Relaxed structures from a DFT study of Cu on Ga's site at the Ga core of the 90° Shockley partial in GaAs (F-43m)

They can include metastable forms and reference structures, such as a clean host or a free molecule. Learned potentials proposed many of the starting structures, and made any amorphous part.

The defect in the dipole's cell (As288CuGa287, charge +2), relaxed in r2SCAN:
576
Lattice="19.6274 -19.6999 0.0151 21.968 19.6999 -0.0305 0 0 16.0337" pbc="T T T"
As 15.685 -13.537 0.009
Ga 18.006 -12.714 0.01
As 10.98 -10.27 0.022
As 17.97 -10.254 0.008
Ga 20.288 -9.437 0.005
As 20.32 -6.978 0.005
As 27.198 -6.972 0.002
Ga 22.637 -6.153 0.002
Ga 29.504 -6.188 0.021
Ga 8.622 -6.119 0.016
As 22.753 -3.692 -0.001
As 29.562 -3.732 0.013
As 8.567 -3.648 0.023
Ga 3.849 -2.867 0.011
Ga 25.073 -2.858 -0.007
As 3.576 -0.405 0.021
Ga 14.291 0.643 0.021
As 35.455 2.822 0.001
As 7.664 2.908 0.008
As 21.118 2.87 -0.009
Ga 16.609 3.744 -0.002
Ga 23.459 3.711 -0.009
Ga 37.769 3.706 -0.015
As 30.599 6.096 0.03
As 16.683 6.181 0.004
As 23.573 6.165 -0.004
Ga 32.939 6.942 -0.001
Ga 12.137 7.019 -0.012
Ga 18.991 6.986 -0.002
Ga 25.908 6.976 0
As 12.138 9.441 -0.002
As 19.018 9.434 0.002
As 25.951 9.439 -0.003
Ga 14.435 10.224 0.03
Ga 21.32 10.264 -0.006
Ga 28.279 10.259 0.009
As 21.292 12.722 -0.011
As 28.268 12.731 -0.005
Ga 16.697 13.471 -0.009
Ga 23.598 13.546 -0.014
As 23.506 16.005 -0.026
Ga 18.863 16.799 -0.023
Ga 8.173 0.476 0.069
Ga 30.584 3.612 0.084
As 14.41 12.659 0.071
Ga 31.876 -3.009 0.216
As 32.436 -0.622 0.725
As 34.734 -0.615 1.738
Ga 11.068 0.661 1.842
As 12.237 -3.633 1.909
As 28.78 -0.471 1.948
Ga 24.302 0.43 1.928
As 22.014 19.277 1.949
As 17.002 -16.819 2.004
Ga 19.306 -15.988 2.006
As 19.18 -13.536 2.008
As 26.046 -13.49 1.995
Ga 14.475 -12.755 2.015
Ga 21.483 -12.715 2.005
As 14.466 -10.272 2.009
As 21.441 -10.26 2.006
As 28.299 -10.216 2.002
Ga 30.613 -9.485 2.009
Ga 9.814 -9.417 2.03
Ga 16.799 -9.443 2.013
Ga 23.741 -9.433 2.005
As 30.606 -7.062 2.012
As 16.834 -6.971 2.016
As 23.766 -6.979 2.004
As 9.826 -6.925 2.02
Ga 19.171 -6.158 2.009
Ga 26.067 -6.162 2.003
Ga 12.176 -6.112 1.968
As 5.055 -3.666 2.026
As 19.289 -3.694 2.01
As 26.157 -3.707 1.998
Ga 35.113 -3.033 2.007
Ga 14.64 -2.878 1.977
Ga 21.629 -2.862 1.998
Ga 28.464 -2.926 2.013
Ga 7.377 -2.792 2.047
As 15.052 -0.422 2.037
As 21.938 -0.411 1.976
Ga 4.721 0.434 2.039
Ga 17.418 0.426 1.998
Ga 39.311 0.43 1.952
As 4.256 2.873 2
As 17.68 2.873 2.001
As 24.619 2.874 1.984
As 10.889 3.057 1.973
Ga 34.162 3.564 2.007
Ga 20.003 3.702 1.996
Ga 26.999 3.667 1.995
Ga 6.496 3.775 1.979
Ga 13.196 3.798 2.036
As 27.08 6.135 1.998
As 34.104 6.063 1.994
As 13.251 6.224 2.007
As 20.115 6.155 2.002
Ga 29.431 6.931 2.039
Ga 15.56 6.983 2.016
Ga 22.429 6.989 2
Ga 8.685 7.064 1.973
As 15.576 9.419 2.028
As 22.472 9.446 2
As 29.459 9.418 2.014
Ga 17.87 10.241 2.008
Ga 24.789 10.271 1.999
As 17.838 12.689 2.005
As 24.774 12.734 1.993
Ga 20.126 13.525 1.993
Ga 27.094 13.567 1.999
As 20.024 15.979 1.979
Ga 22.307 16.817 1.972
Ga 32.894 -6.291 2.118
As 31.708 2.768 2.137
As 32.858 -3.862 2.241
As 7.136 -0.322 2.151
Ga 31.029 0.397 2.451
As 11.761 -0.433 3.863
As 38.109 -0.428 3.901
Ga 27.628 0.406 3.902
Ga 35.716 0.413 3.873
As 20.451 -16.827 4.012
Ga 22.735 -15.991 4.018
As 15.684 -13.549 4.013
As 22.621 -13.542 4.014
Ga 18.006 -12.723 4.012
Ga 24.904 -12.709 4.014
As 10.981 -10.281 4.027
As 17.972 -10.262 4.013
As 24.862 -10.266 4.011
Ga 13.307 -9.418 4.013
Ga 20.29 -9.442 4.011
Ga 27.149 -9.449 4.009
As 20.321 -6.983 4.01
As 27.152 -7.022 4.01
As 13.326 -6.93 4.002
Ga 29.464 -6.321 4.014
Ga 22.635 -6.155 4.007
Ga 15.675 -6.126 4.019
Ga 8.668 -6.042 4.03
As 29.457 -3.909 4.002
As 36.249 -3.763 4.029
As 22.746 -3.697 4.002
As 15.765 -3.649 4.029
As 8.681 -3.529 4.034
Ga 3.8 -2.879 4.011
Ga 18.145 -2.86 4.012
Ga 25.061 -2.87 3.998
Ga 11.146 -2.849 3.957
As 3.483 -0.421 3.979
As 18.446 -0.408 4.046
As 25.32 -0.417 3.972
Ga 1.157 0.421 3.973
Ga 20.82 0.423 4.001
As 28.137 2.827 4.023
As 14.284 2.897 4.004
As 21.127 2.87 3.998
As 35.429 2.853 3.992
As 7.557 3.013 4.012
Ga 16.589 3.705 4.015
Ga 23.468 3.702 3.991
Ga 37.77 3.694 3.973
Ga 9.803 3.891 4.022
As 16.675 6.152 4.017
As 23.583 6.162 3.998
As 9.827 6.299 3.974
Ga 32.94 6.927 4.008
Ga 12.132 7.035 4.013
Ga 18.979 6.97 4.008
Ga 25.918 6.98 4
As 19.011 9.419 4.007
As 25.964 9.45 3.999
As 12.13 9.459 4.012
Ga 14.441 10.206 4.04
Ga 21.311 10.253 4.004
Ga 28.297 10.283 4.009
As 21.279 12.708 3.998
As 28.303 12.768 3.999
Ga 16.696 13.487 4.017
Ga 23.581 13.531 3.993
As 23.472 15.986 3.981
Ga 18.867 16.819 3.975
Ga 14.038 0.458 4.084
Ga 30.566 3.604 4.132
As 30.592 6.088 4.072
As 14.428 12.633 4.079
Ga 31.668 -3.036 4.244
Ga 8.082 0.63 4.285
As 31.148 -0.634 4.772
Ga 10.27 0.633 5.429
As 28.841 -0.617 5.759
As 34.794 -0.479 5.922
Ga 39.275 0.418 5.922
As 10.929 2.954 5.941
As 16.973 -16.829 6.014
Ga 19.284 -15.999 6.018
As 19.167 -13.545 6.021
As 26.038 -13.492 6.033
Ga 14.515 -12.716 6.021
Ga 21.471 -12.723 6.022
As 21.431 -10.268 6.019
As 14.488 -10.249 6.014
As 28.299 -10.223 6.014
Ga 30.607 -9.466 6.032
Ga 9.815 -9.422 6.03
Ga 16.815 -9.43 6.016
Ga 23.73 -9.442 6.017
As 16.847 -6.965 6.012
As 23.751 -6.992 6.015
As 30.605 -7.04 6.039
As 9.826 -6.93 6.029
Ga 19.18 -6.153 6.013
Ga 26.052 -6.187 6.015
Ga 12.17 -6.091 6.023
As 4.999 -3.714 6.011
As 19.296 -3.693 6.01
As 26.118 -3.744 6.011
As 12.223 -3.6 6.035
Ga 28.42 -3.02 5.986
Ga 21.633 -2.863 6.007
Ga 35.089 -2.942 6.016
Ga 7.298 -2.831 6.014
As 6.743 -0.416 6.05
As 21.925 -0.412 6.011
Ga 4.469 0.415 6.034
Ga 24.262 0.44 5.993
As 4.225 2.875 6.015
As 17.684 2.864 6.019
As 24.596 2.881 6.006
Ga 20.004 3.692 6.006
Ga 26.961 3.693 5.999
Ga 34.244 3.681 6.036
Ga 6.473 3.771 6.032
Ga 13.213 3.751 6.01
As 20.114 6.148 6.01
As 34.159 6.141 6.01
As 13.251 6.189 6.001
As 27.066 6.152 6.012
Ga 8.687 7.05 5.992
Ga 15.553 6.975 6.025
Ga 22.428 6.976 6.004
Ga 29.414 6.957 6.048
As 15.575 9.413 6.041
As 22.465 9.432 6.005
As 29.452 9.433 6.021
Ga 17.871 10.228 6.013
Ga 24.781 10.249 6.003
As 17.845 12.672 6.009
As 24.751 12.708 5.997
Ga 20.124 13.531 6
Ga 27.066 13.53 5.996
As 20.018 15.988 5.986
Ga 22.301 16.824 5.984
As 22.008 19.285 5.951
Ga 32.902 -6.281 6.093
Ga 14.624 -2.798 6.057
Ga 17.299 0.423 6.073
As 31.912 2.821 6.15
As 32.873 -3.849 6.171
As 14.909 -0.342 6.201
Ga 32.561 0.442 6.455
As 10.143 -0.415 7.652
Ga 10.808 -2.802 7.931
As 25.481 -0.415 7.93
Ga 27.882 0.42 7.893
Ga 35.95 0.387 7.88
Ga 9.852 3.811 7.947
As 20.441 -16.829 8.03
Ga 22.727 -15.993 8.031
As 15.686 -13.541 8.03
As 22.626 -13.538 8.029
Ga 18.006 -12.717 8.028
Ga 24.905 -12.679 8.03
As 10.981 -10.273 8.036
As 17.971 -10.256 8.024
As 24.878 -10.234 8.025
Ga 13.312 -9.434 8.021
Ga 20.288 -9.437 8.023
Ga 27.173 -9.409 8.016
As 13.349 -6.957 8.007
As 20.32 -6.977 8.02
As 27.196 -6.967 8.02
Ga 22.636 -6.151 8.019
Ga 29.504 -6.188 8.036
Ga 8.592 -6.149 8.03
Ga 15.693 -6.146 8.021
As 36.239 -3.789 8.005
As 8.504 -3.689 8.021
As 15.806 -3.683 8.022
As 22.752 -3.69 8.013
As 29.563 -3.732 8.028
Ga 3.812 -2.879 8.025
Ga 18.165 -2.871 8.021
Ga 25.071 -2.856 8.009
As 18.463 -0.422 8.04
As 38.254 -0.435 7.965
Ga 1.124 0.414 8.034
Ga 7.871 0.392 8.033
Ga 20.803 0.423 8.012
As 35.456 2.82 8.02
As 7.63 2.873 7.987
As 21.117 2.868 8.018
As 28.174 2.856 7.98
As 14.347 2.999 8.018
Ga 23.454 3.706 8.012
Ga 37.769 3.703 8.005
Ga 16.628 3.759 8.019
As 30.598 6.094 8.046
As 9.83 6.237 7.973
As 16.703 6.191 8.025
As 23.569 6.159 8.015
Ga 32.939 6.939 8.014
Ga 12.128 7.01 7.999
Ga 18.999 6.995 8.015
Ga 25.903 6.968 8.018
As 12.131 9.434 8.007
As 19.022 9.44 8.02
As 25.941 9.427 8.014
Ga 14.43 10.22 8.045
Ga 28.269 10.241 8.026
Ga 21.32 10.264 8.01
As 21.284 12.718 8.006
As 28.244 12.706 8.007
Ga 16.695 13.471 8.008
Ga 23.586 13.537 8.002
As 23.479 15.993 7.991
Ga 18.864 16.8 7.996
As 3.47 -0.424 8.084
Ga 30.583 3.611 8.099
As 14.408 12.656 8.086
Ga 31.878 -3.009 8.231
Ga 13.819 0.624 8.271
As 32.44 -0.622 8.74
Ga 11.557 0.652 9.287
As 34.736 -0.615 9.756
As 12.209 -3.57 9.902
Ga 24.313 0.43 9.944
As 10.966 2.98 9.919
As 16.997 -16.821 10.031
Ga 19.3 -15.988 10.036
As 19.177 -13.536 10.031
As 26.057 -13.519 10.017
Ga 14.474 -12.757 10.034
Ga 21.479 -12.714 10.031
As 14.467 -10.275 10.03
As 21.44 -10.259 10.026
As 28.301 -10.232 10.01
Ga 30.611 -9.486 10.02
Ga 9.816 -9.418 10.042
Ga 16.801 -9.447 10.029
Ga 23.739 -9.43 10.028
As 30.605 -7.064 10.026
As 16.839 -6.978 10.029
As 23.765 -6.977 10.023
As 9.828 -6.929 10.025
Ga 19.174 -6.162 10.026
Ga 26.067 -6.16 10.021
Ga 12.168 -6.064 9.974
As 5.023 -3.692 10.034
As 19.295 -3.7 10.027
As 26.157 -3.705 10.014
Ga 35.114 -3.034 10.025
Ga 21.633 -2.862 10.016
Ga 28.465 -2.927 10.028
Ga 14.636 -2.819 10.001
As 28.78 -0.471 9.961
As 21.956 -0.414 9.99
Ga 39.303 0.429 9.993
As 4.261 2.872 10.018
As 17.68 2.866 10.028
As 24.621 2.874 10.004
Ga 34.161 3.564 10.024
Ga 6.52 3.734 9.973
Ga 19.995 3.697 10.024
Ga 26.999 3.667 10.013
Ga 13.202 3.862 9.974
As 27.08 6.134 10.016
As 34.102 6.063 10.011
As 20.113 6.151 10.021
As 13.266 6.271 10.018
Ga 8.696 7.042 9.97
Ga 15.572 7.005 10.026
Ga 22.425 6.984 10.019
As 15.584 9.436 10.043
As 22.466 9.441 10.017
As 29.459 9.416 10.029
Ga 17.876 10.251 10.025
Ga 24.783 10.261 10.016
As 17.84 12.696 10.024
As 24.76 12.722 10.009
Ga 20.127 13.528 10.013
Ga 27.077 13.545 10.013
As 20.022 15.981 10.001
Ga 22.304 16.816 9.999
As 22.003 19.275 10.013
Ga 32.893 -6.292 10.133
Ga 7.344 -2.852 10.062
As 15.057 -0.391 10.112
Ga 4.646 0.428 10.078
Ga 17.388 0.418 10.068
Ga 29.432 6.93 10.056
As 7.042 -0.39 10.17
As 31.707 2.769 10.153
As 32.858 -3.863 10.258
Ga 31.029 0.396 10.465
As 11.287 -0.311 11.63
Ga 11.084 -2.756 11.934
As 38.097 -0.43 11.931
Ga 27.634 0.406 11.918
Ga 35.708 0.414 11.895
As 20.467 -16.825 12.037
Ga 22.755 -15.991 12.038
As 15.681 -13.549 12.033
As 22.63 -13.543 12.034
Ga 18.003 -12.723 12.032
Ga 24.918 -12.721 12.028
As 10.979 -10.278 12.043
As 17.971 -10.264 12.03
As 24.869 -10.275 12.028
Ga 27.156 -9.458 12.019
Ga 13.3 -9.405 12.024
Ga 20.289 -9.443 12.03
As 20.323 -6.985 12.027
As 27.154 -7.028 12.024
As 13.319 -6.913 12.004
Ga 29.465 -6.324 12.03
Ga 22.636 -6.154 12.025
Ga 8.661 -6.074 12.035
Ga 15.677 -6.136 12.028
As 29.457 -3.911 12.018
As 36.249 -3.762 12.048
As 15.767 -3.67 12.026
As 22.75 -3.697 12.019
As 8.673 -3.58 12.026
Ga 3.818 -2.887 12.038
Ga 18.147 -2.872 12.028
Ga 25.065 -2.869 12.016
As 18.514 -0.426 12.047
As 25.329 -0.417 11.989
Ga 1.181 0.424 12.029
Ga 20.864 0.422 12.022
Ga 13.742 0.474 12.015
As 28.14 2.827 12.04
As 14.22 2.904 11.983
As 21.132 2.871 12.02
As 35.425 2.854 12.012
As 7.676 2.985 11.994
Ga 16.542 3.691 12.016
Ga 23.471 3.704 12.012
Ga 37.765 3.694 11.995
Ga 9.925 3.866 11.97
As 16.664 6.145 12.029
As 23.583 6.162 12.017
As 9.848 6.283 11.964
Ga 32.94 6.929 12.025
Ga 18.97 6.965 12.021
Ga 25.917 6.979 12.018
Ga 12.136 7.058 12.019
As 19.01 9.417 12.024
As 25.961 9.446 12.017
As 12.132 9.476 12.028
Ga 21.31 10.253 12.021
Ga 28.293 10.275 12.026
As 21.282 12.709 12.017
As 28.296 12.756 12.012
Ga 16.697 13.49 12.036
Ga 23.586 13.532 12.013
As 23.483 15.988 12.004
Ga 18.866 16.819 11.997
As 3.525 -0.426 12.062
Ga 8.218 0.602 12.119
Ga 30.567 3.605 12.149
As 30.592 6.089 12.089
Ga 14.444 10.214 12.055
As 14.429 12.639 12.097
Ga 31.668 -3.037 12.261
As 31.147 -0.635 12.787
Cu 10.523 0.701 13.565
As 28.842 -0.619 13.777
As 34.784 -0.48 13.94
Ga 39.275 0.421 13.944
As 16.979 -16.826 14.032
Ga 19.292 -15.997 14.035
As 19.169 -13.543 14.038
As 26.07 -13.516 14.035
Ga 14.51 -12.712 14.036
Ga 21.474 -12.723 14.037
As 21.433 -10.268 14.036
As 14.484 -10.244 14.024
As 28.307 -10.23 14.024
Ga 9.817 -9.418 14.049
Ga 16.814 -9.434 14.032
Ga 23.733 -9.442 14.028
As 16.848 -6.972 14.025
As 23.753 -6.992 14.03
As 9.828 -6.927 14.043
Ga 19.181 -6.16 14.03
Ga 26.054 -6.192 14.03
Ga 12.163 -6.063 14.019
As 5.05 -3.685 14.034
As 19.302 -3.702 14.023
As 26.12 -3.747 14.028
As 12.187 -3.566 14.016
Ga 28.421 -3.022 14.003
Ga 7.383 -2.853 14.025
Ga 14.601 -2.864 14.044
Ga 21.64 -2.866 14.025
Ga 35.086 -2.942 14.034
As 14.927 -0.4 13.998
As 21.955 -0.417 14.03
Ga 4.679 0.435 14.036
Ga 17.349 0.426 14.015
Ga 24.283 0.44 14.014
As 4.287 2.877 14.019
As 17.661 2.869 14.021
As 24.604 2.883 14.024
As 10.893 2.969 13.974
Ga 6.551 3.737 14.03
Ga 19.995 3.696 14.02
Ga 26.966 3.695 14.017
Ga 13.14 3.788 13.96
As 34.156 6.143 14.027
As 13.251 6.216 14.016
As 20.111 6.151 14.025
As 27.069 6.155 14.03
Ga 8.712 7.04 13.987
Ga 15.552 6.985 14.031
Ga 22.429 6.981 14.021
As 22.471 9.439 14.023
As 29.454 9.437 14.039
Ga 17.874 10.232 14.028
Ga 24.789 10.261 14.022
As 17.849 12.675 14.027
As 24.77 12.724 14.015
Ga 20.129 13.533 14.018
Ga 27.091 13.549 14.016
As 20.026 15.99 14.005
Ga 22.311 16.824 14.005
As 22.01 19.283 13.98
Ga 30.611 -9.464 14.052
As 30.605 -7.038 14.058
Ga 32.902 -6.28 14.111
As 7.086 -0.384 14.076
Ga 34.24 3.683 14.054
Ga 29.416 6.961 14.066
As 15.578 9.421 14.058
As 32.871 -3.848 14.189
As 31.909 2.821 14.167
Ga 32.555 0.442 14.473
As 10.636 -0.324 15.764
Ga 27.886 0.419 15.913
Ga 35.942 0.389 15.894
Ga 9.862 3.882 15.943
As 20.466 -16.826 16.034
Ga 22.756 -15.996 16.037
As 22.638 -13.54 16.036
Ga 24.917 -12.682 16.025
As 24.883 -10.237 16.031
Ga 13.311 -9.43 16.031
Ga 27.178 -9.415 16.027
As 13.343 -6.952 16.007
Ga 15.691 -6.158 16.031
As 36.239 -3.789 16.021
As 15.807 -3.692 16.019
Ga 18.17 -2.878 16.027
Ga 10.892 -2.774 16.013
As 18.472 -0.426 16.014
As 25.486 -0.417 15.954
As 38.243 -0.438 15.975
Ga 1.189 0.422 16.019
Ga 20.816 0.424 16.012
As 28.176 2.856 15.998
As 14.26 3.033 16.013
As 9.833 6.288 16.011
